Relaxed surfaces of Nd7S3SeTeB8C8 (P1)

Miller indices refer to the conventional cell with roughly a = 5.4 Å, b = 5.4 Å, c = 28.4 Å, alpha = 87.3°, beta = 87.3°, gamma = 90.0°. A slab's termination, or an adsorbate's site, needn't be the most stable one. Unless it was free, the lattice is the bulk crystal's, which may come from another functional.

A (001) slab (16 B, 16 C, 14 Nd, 6 S, 2 Se and 2 Te atoms), relaxed in r2SCAN+rVV10 with the first 38 atoms held:
56
Lattice="5.411 0 0 -0.0147 5.4107 0 0 0 41.4473" pbc="T T F"
Nd 0 0 12.857
Nd 2.698 2.705 12.857
B 3.45 0.746 14.721
C 1.834 0.869 14.708
C 4.537 1.836 14.708
B 0.742 1.958 14.721
B 4.654 3.452 14.721
C 0.86 3.574 14.708
C 3.563 4.541 14.709
B 1.946 4.664 14.721
Nd 0 0 16.878
Nd 2.698 2.705 16.877
S 2.706 0 17.776
S -0.007 2.705 17.776
S 0 0 19.835
S 2.698 2.705 19.834
Nd 2.705 0 20.743
Nd -0.007 2.705 20.743
B 0.744 0.746 22.889
C 4.539 0.869 22.901
C 1.832 1.836 22.904
B 3.447 1.959 22.891
B 1.95 3.452 22.891
C 3.565 3.574 22.904
C 0.857 4.541 22.901
B 4.653 4.665 22.889
Nd 2.706 0 24.749
Nd -0.007 2.705 24.749
B 0.741 0.743 26.687
C 4.539 0.87 26.699
C 1.832 1.837 26.667
B 3.445 1.961 26.657
B 1.952 3.45 26.657
C 3.564 3.574 26.667
C 0.857 4.541 26.699
B 4.655 4.668 26.687
Nd 2.705 0 28.58
Nd -0.007 2.705 28.58
Se 2.706 0 7.67
Se -0.007 2.705 7.67
Nd 0 0 8.852
Nd 2.698 2.705 8.852
B 3.45 0.746 10.961
C 1.832 0.871 10.97
C 4.536 1.835 10.972
B 0.742 1.958 10.962
B 4.654 3.452 10.962
C 0.861 3.576 10.972
C 3.564 4.54 10.97
B 1.946 4.664 10.961
Te 0 0 30.32
Te 2.698 2.705 30.31
Nd 1.349 1.353 32.903
Nd 4.047 4.058 32.903
S 4.054 1.353 33.715
S 1.342 4.057 33.715

A (001) slab (16 B, 16 C, 14 Nd, 6 S, 2 Se and 2 Te atoms), relaxed in r2SCAN+rVV10 with the first 36 atoms held:
56
Lattice="5.411 0 0 -0.0147 5.4107 0 0 0 41.0907" pbc="T T F"
B 3.45 0.746 13.967
C 1.834 0.87 13.967
C 4.537 1.836 13.967
B 0.741 1.959 13.967
B 4.655 3.452 13.967
C 0.86 3.575 13.967
C 3.563 4.541 13.966
B 1.947 4.665 13.967
Nd 0 0 15.866
Nd 2.698 2.705 15.866
B 3.45 0.746 17.73
C 1.834 0.869 17.717
C 4.537 1.836 17.717
B 0.742 1.958 17.73
B 4.654 3.452 17.73
C 0.86 3.574 17.717
C 3.563 4.541 17.718
B 1.946 4.664 17.73
Nd 0 0 19.887
Nd 2.698 2.705 19.886
S 2.706 0 20.785
S -0.007 2.705 20.785
S 0 0 22.844
S 2.698 2.705 22.843
Nd 2.705 0 23.752
Nd -0.007 2.705 23.752
B 0.744 0.746 25.898
C 4.539 0.869 25.91
C 1.832 1.836 25.913
B 3.447 1.959 25.9
B 1.95 3.452 25.9
C 3.565 3.574 25.913
C 0.857 4.541 25.91
B 4.653 4.665 25.898
Nd 2.706 0 27.758
Nd -0.007 2.705 27.758
S 2.688 2.699 7.134
S 5.386 5.404 7.134
Nd 5.394 2.699 7.791
Nd 2.681 5.404 7.792
Se 2.705 0 10.64
Se -0.007 2.705 10.638
Nd 0 0 12.035
Nd 2.698 2.705 12.035
B 0.745 0.746 29.658
C 4.538 0.87 29.652
C 1.831 1.835 29.651
B 3.448 1.958 29.657
B 1.949 3.453 29.657
C 3.566 3.575 29.651
C 0.858 4.54 29.652
B 4.652 4.664 29.658
Nd 2.706 0 31.724
Nd -0.007 2.705 31.724
Te 0 0 33.267
Te 2.698 2.705 33.267
